Relaxed surfaces of U3Co2Si7 (Cmmm)

Miller indices refer to the conventional cell with roughly a = 4.0 Å, b = 24.4 Å, c = 4.0 Å. A slab's termination, or an adsorbate's site, needn't be the most stable one. Unless it was free, the lattice is the bulk crystal's, which may come from another functional.

A (151) slab (20 Co, 70 Si and 30 U atoms), relaxed in r2SCAN:
120
Lattice="11.2827 0 0 -4.3988 14.2526 0 0 0 26.9095" pbc="T T F"
Si -1.732 6.858 8.3
Si 1.443 6.859 8.305
Si 3.909 6.858 8.3
Si 7.084 6.859 8.305
Co -0.16 8.434 8.325
Co 5.482 8.434 8.325
Si 1.299 12.341 8.332
Si 6.941 12.341 8.332
U 2.593 9.622 8.388
U 8.235 9.622 8.388
U 2.703 4.255 8.646
U 8.344 4.255 8.646
Si -0.115 4.952 8.684
Si 5.526 4.952 8.684
Si -0.255 10.605 8.684
Si 5.386 10.605 8.684
U -1.617 13.158 8.842
U 4.024 13.158 8.842
Si 1.517 1.587 8.867
Si 3.965 1.588 8.868
Si 7.158 1.587 8.867
Si 9.606 1.588 8.868
Co 5.565 0.093 9.397
Co 11.207 0.093 9.397
Co 2.69 6.992 10.27
Co 8.331 6.992 10.27
U -0.149 8.22 10.652
U 5.493 8.22 10.652
Si -1.417 5.488 10.801
Si 1.181 5.496 10.795
Si 4.225 5.488 10.801
Si 6.822 5.496 10.795
Si -1.617 10.932 10.751
Si 4.025 10.932 10.751
Si 2.75 2.585 10.896
Si 8.392 2.585 10.896
U -0.072 2.874 10.998
U 5.57 2.874 10.998
Si 1.281 0.231 11.193
Si 6.923 0.231 11.193
Si 4.286 0.252 11.222
Si 9.928 0.252 11.222
U 1.196 11.696 11.222
U 6.837 11.696 11.222
Si 2.672 8.998 11.303
Si 8.314 8.998 11.303
Co -1.587 12.957 11.832
Co 4.054 12.957 11.832
Co -0.104 5.555 12.634
Co 5.537 5.555 12.634
U 2.718 6.717 13.232
U 8.359 6.717 13.232
Si 1.277 9.492 13.234
Si 6.918 9.492 13.234
Si 1.239 3.923 13.412
Si 4.274 3.909 13.433
Si 6.881 3.923 13.412
Si 9.915 3.909 13.433
Si -0.039 1.409 13.455
U 2.781 1.409 13.455
Si 5.602 1.409 13.455
U 8.423 1.409 13.455
Si -0.075 13.147 13.497
Si 5.566 13.147 13.497
Si -3.11 13.161 13.477
Si 2.531 13.161 13.477
Si -0.113 7.578 13.675
Si 5.529 7.578 13.675
U -1.554 10.354 13.678
U 4.088 10.354 13.678
Co 1.268 11.516 14.275
Co 6.909 11.516 14.275
Co 2.751 4.113 15.078
Co 8.393 4.113 15.078
Si -1.508 8.072 15.607
Si 4.133 8.072 15.607
Si 1.276 2.566 15.688
Si 4.281 2.587 15.717
Si 6.918 2.566 15.688
Si 9.923 2.587 15.717
U -0.032 5.374 15.688
U 5.609 5.374 15.688
U 1.236 14.196 15.912
U 6.877 14.196 15.912
Si 2.813 0.232 16.014
Si 8.454 0.232 16.014
Si -3.061 11.582 16.109
Si -0.017 11.574 16.114
Si 2.581 11.582 16.109
Si 5.624 11.574 16.114
Si 2.781 6.138 16.158
Si 8.422 6.138 16.158
U 1.313 8.851 16.257
U 6.954 8.851 16.257
Co -1.526 10.079 16.639
Co 4.116 10.079 16.639
Co -0.003 2.724 17.512
Co 5.639 2.724 17.512
Si 1.598 1.23 18.042
Si 4.046 1.231 18.042
Si 7.239 1.23 18.042
Si 9.687 1.231 18.042
U 2.781 3.913 18.068
U 8.422 3.913 18.068
Si 1.419 6.465 18.225
Si 7.061 6.465 18.225
Si 1.279 12.118 18.226
Si 6.92 12.118 18.226
U -1.539 12.816 18.264
U 4.102 12.816 18.264
U -1.429 7.448 18.522
U 4.212 7.448 18.522
Si -0.135 4.729 18.578
Si 5.506 4.729 18.578
Co 1.324 8.637 18.585
Co 6.965 8.637 18.585
Si -2.746 10.213 18.609
Si -0.279 10.211 18.605
Si 2.896 10.213 18.609
Si 5.362 10.211 18.605

A (110) slab (12 Co, 42 Si and 18 U atoms), relaxed in r2SCAN with the first 28 atoms held:
72
Lattice="8.0335 0 0 -0.0976 12.5049 0 0 0 26.8146" pbc="T T F"
Si 0.001 10.079 11.282
Si 4.018 10.079 11.282
Si 1.911 12.191 11.621
Si 5.927 12.191 11.621
Si 3.918 1.799 11.96
Si 7.935 1.799 11.96
U 1.962 4.164 12.339
U 5.979 4.164 12.339
Si 3.964 6.482 12.711
Si 7.981 6.482 12.711
Co 3.926 8.736 13.073
Co 7.943 8.736 13.073
Si 1.925 9.751 13.236
Si 5.942 9.751 13.236
U 3.919 11.878 13.577
U 7.936 11.878 13.577
Si 1.994 1.5 13.918
Si 6.011 1.5 13.918
Co -0.007 2.514 14.081
Co 4.01 2.514 14.081
Si 3.972 4.768 14.442
Si 7.989 4.768 14.442
U 1.957 7.086 14.814
U 5.974 7.086 14.814
Si 0.001 9.452 15.193
Si 4.018 9.452 15.193
Si 1.911 11.564 15.532
Si 5.927 11.564 15.532
Si 1.981 1.361 7.763
Si 5.998 1.361 7.763
Si 3.991 2.616 8.009
Si 8.008 2.616 8.009
U 1.966 4.751 8.472
U 5.983 4.751 8.472
Si -0.027 7.006 8.754
Si 3.99 7.006 8.754
Co 3.902 9.231 9.339
Co 7.919 9.231 9.339
Si 1.902 10.301 9.268
Si 5.919 10.301 9.268
U 3.914 12.468 9.582
U 7.93 12.468 9.582
Si 1.984 2.161 10.086
Si 6.001 2.161 10.086
Co -0.017 3.167 10.263
Co 4 3.167 10.263
Si -0.039 5.417 10.532
Si 3.977 5.417 10.532
U 1.973 7.709 10.82
U 5.99 7.709 10.82
Si 0.014 1.114 15.829
Si 4.031 1.114 15.829
U 2.004 3.512 16.312
U 6.02 3.512 16.312
Si 0.005 5.826 16.623
Si 4.022 5.826 16.623
Co 3.865 8.062 16.845
Co 7.882 8.062 16.845
Si 1.888 9.068 17.282
Si 5.905 9.068 17.282
U 3.894 11.274 17.56
U 7.91 11.274 17.56
Co 3.948 2.01 17.766
Co 7.965 2.01 17.766
Si 1.953 0.943 17.922
Si 5.97 0.943 17.922
Si -0.025 4.236 18.403
Si 3.992 4.236 18.403
U 2.043 6.476 18.744
U 6.06 6.476 18.744
Si 0.177 8.739 19.05
Si 4.193 8.739 19.05

A (131) slab (16 Co, 56 Si and 24 U atoms), relaxed in r2SCAN with the first 40 atoms held:
96
Lattice="11.2827 0 0 4.1025 13.0741 0 0 0 25.4413" pbc="T T F"
Si 6.994 6.975 10.637
Si 12.636 6.975 10.637
Co 5.636 3.007 10.782
Co 11.278 3.007 10.782
U 4.175 7.853 10.943
U 9.816 7.853 10.943
U 2.788 4.294 11.201
U 8.429 4.294 11.201
Co 6.967 9.14 11.363
Co 12.609 9.14 11.363
Si 5.609 5.171 11.508
Si 11.251 5.171 11.508
Si 4.18 1.579 11.71
Si 9.822 1.579 11.71
Si 1.42 1.574 11.771
Si 7.061 1.574 11.771
Si 4.142 12.147 12.404
U 6.962 12.147 12.404
Si 9.783 12.147 12.404
U 12.604 12.147 12.404
Si 8.403 9.645 13.037
Si 14.044 9.645 13.037
Si 5.642 9.64 13.098
Si 11.284 9.64 13.098
Si 4.213 6.048 13.3
Si 9.854 6.048 13.3
Co 2.855 2.079 13.446
Co 8.496 2.079 13.446
U 7.035 6.926 13.607
U 12.676 6.926 13.607
U 5.648 3.366 13.865
U 11.289 3.366 13.865
Co 4.186 8.213 14.026
Co 9.827 8.213 14.026
Si 2.828 4.244 14.171
Si 8.469 4.244 14.171
Si 4.28 0.646 14.435
Si 9.921 0.646 14.435
Si 1.399 0.652 14.374
Si 7.04 0.652 14.374
Si 4.244 7.885 7.996
Si 9.885 7.885 7.996
Si 5.769 11.465 8.125
Si 8.102 11.493 8.108
Si 11.41 11.465 8.125
Si 13.744 11.493 8.108
U 6.967 8.825 8.361
U 12.609 8.825 8.361
U 5.52 5.173 8.555
U 11.162 5.173 8.555
Si 2.68 6.247 8.704
Si 8.322 6.247 8.704
Co 4.096 10.061 8.653
Co 9.737 10.061 8.653
Co 2.774 4.04 8.833
Co 8.415 4.04 8.833
Si 1.305 2.401 8.987
Si 4.274 2.407 9.026
Si 6.946 2.401 8.987
Si 9.915 2.407 9.026
Si 2.835 0.256 9.43
Si 8.476 0.256 9.43
U 0.009 0.025 9.765
U 5.65 0.025 9.765
Si 5.421 10.513 10.478
Si 8.508 10.525 10.503
Si 11.062 10.513 10.478
Si 14.149 10.525 10.503
U 4.159 11.209 15.083
U 9.8 11.209 15.083
Si 6.98 11.322 15.084
Si 12.621 11.322 15.084
Si 2.936 8.667 15.801
Si 5.485 8.703 15.766
Si 8.577 8.667 15.801
Si 11.126 8.703 15.766
Co 5.714 1.133 16.131
Co 11.355 1.133 16.131
Si 7.134 4.974 16.09
Si 12.775 4.974 16.09
Co 7.011 7.186 16.089
Co 12.652 7.186 16.089
U 4.305 5.993 16.326
U 9.946 5.993 16.326
U 2.874 2.422 16.493
U 8.515 2.422 16.493
Si 5.604 3.314 16.828
Si 11.245 3.314 16.828
Si 5.786 12.826 16.906
Si 8.191 12.84 16.924
Si 11.427 12.826 16.906
Si 13.833 12.84 16.924
U 7.025 10.198 17.629
U 12.667 10.198 17.629
Si 4.203 9.403 17.701
Si 9.844 9.403 17.701

A (100) slab (24 Co, 84 Si and 36 U atoms), relaxed in r2SCAN:
144
Lattice="8.0335 0 0 -0.1953 24.6941 0 0 0 25.3228" pbc="T T F"
Si 5.985 11.283 7.347
Si 1.99 2.192 7.511
Si -0.065 9.95 7.501
Si 4.014 9.945 7.513
Si 1.972 11.169 7.454
Si 0.566 14.599 7.525
Si 3.266 14.619 7.52
Si 5.847 22.446 7.512
Si -0.014 5.462 7.667
Si 3.985 5.468 7.67
U 6.021 7.737 7.695
U 1.988 7.767 7.697
U 1.875 17.122 7.662
Si 4.045 19.197 7.67
Si 7.702 19.189 7.668
U 3.827 24.67 7.74
Si 6.005 2.182 7.793
U 5.876 16.742 7.758
Si 1.834 22.476 7.776
U -0.191 24.684 7.755
Co 0.015 3.188 7.979
Co 3.946 3.203 7.984
Co 3.873 21.46 7.971
Co 7.827 21.455 7.961
U -0.073 12.334 9.402
U 3.923 12.343 9.377
Si 5.937 10.112 9.534
U 1.991 4.406 9.61
U 6.006 4.515 9.648
Si 1.914 14.573 9.556
Co -0.119 15.584 9.575
Co 3.943 15.588 9.584
Si 7.864 17.856 9.647
U 1.856 20.13 9.622
Si 6.02 0.127 9.742
Si -0.025 6.795 9.65
Si 3.976 6.797 9.653
Co 3.937 9.078 9.677
Co 7.937 9.077 9.669
Si 1.925 10.086 9.67
Si 3.913 17.863 9.653
U 5.874 20.286 9.662
Si 1.821 24.51 9.734
Si 4.172 2.043 9.781
Si 7.865 2.05 9.785
Si 5.93 14.515 9.764
Si 0.019 22.584 9.779
Si 3.679 22.598 9.784
Si 1.932 12.275 11.44
Si 5.926 12.487 11.447
Si 0.064 10.228 11.529
Si 3.841 10.243 11.531
Si 4.019 14.475 11.501
Si 7.802 14.488 11.504
Si 6.02 2.126 11.649
U 1.96 7.765 11.61
U 5.976 7.826 11.602
U 1.882 16.871 11.606
U 5.899 16.919 11.634
Si 1.831 22.503 11.611
Co -0.007 3.122 11.745
Co 4.011 3.122 11.738
Si -0.035 5.417 11.665
Si 3.993 5.417 11.662
Si -0.129 19.255 11.656
Si 3.853 19.256 11.655
Co 3.861 21.548 11.765
Co 7.831 21.55 11.77
U -0.182 24.671 11.782
U 3.817 24.676 11.796
Si 2.001 2.123 11.909
Si 5.845 22.573 11.892
Si 1.935 10.22 13.366
Si 5.929 14.465 13.384
Co 3.943 9.222 13.53
Co 7.958 9.222 13.538
U -0.076 12.362 13.479
U 3.922 12.367 13.493
Co -0.121 15.49 13.511
Co 3.943 15.488 13.506
Si 3.971 6.926 13.61
Si 7.977 6.927 13.613
Si 5.949 10.217 13.627
Si -0.112 17.781 13.621
Si 3.87 17.782 13.619
U 5.875 20.119 13.642
Si 0.094 2.101 13.745
Si 3.873 2.116 13.746
U 5.993 4.517 13.673
U 1.976 4.578 13.665
Si 1.91 14.535 13.665
U 1.859 20.167 13.67
Si 2.004 0.069 13.835
Si 3.972 22.549 13.771
Si 7.754 22.563 13.775
Si 5.848 24.551 13.829
Si 4.104 10.293 15.49
Si 7.797 10.3 15.494
Si 5.95 12.216 15.533
Si 1.92 12.528 15.541
Si 0.061 14.439 15.491
Si 3.721 14.453 15.497
Si 5.844 22.523 15.512
Si 2.011 2.257 15.605
Co -0.001 3.265 15.598
Co 4.032 3.267 15.607
Si -0.04 5.547 15.622
Si 3.961 5.548 15.625
U 5.963 7.829 15.628
U 5.899 16.752 15.614
Si 3.91 19.181 15.629
Si 7.861 19.174 15.622
Si 6.033 2.231 15.74
U 1.945 7.937 15.665
U 1.884 16.908 15.653
Co 7.831 21.45 15.692
Co 3.86 21.454 15.7
Si 1.827 22.465 15.72
U 0.013 0.001 15.898
U 4.009 0.009 15.873
Co -0.01 9.141 17.292
Co 3.921 9.155 17.297
Co 3.947 15.582 17.314
Co 7.902 15.577 17.304
Si 5.965 10.162 17.483
U -0.086 12.368 17.536
U 3.932 12.354 17.521
Si 1.907 14.561 17.499
U 5.897 20.295 17.517
U 1.948 4.576 17.579
U 5.948 4.606 17.58
Si -0.05 6.876 17.606
Si 3.95 6.882 17.608
Si 4.071 17.849 17.607
Si 7.729 17.841 17.605
U 1.865 19.916 17.613
Si 1.964 1.174 17.822
Si 4.001 2.394 17.775
Si 7.955 2.399 17.763
Si 1.946 10.152 17.765
Si 5.927 14.591 17.763
Si 0.474 22.418 17.755
Si 3.174 22.439 17.75
Si 5.984 1.06 17.928
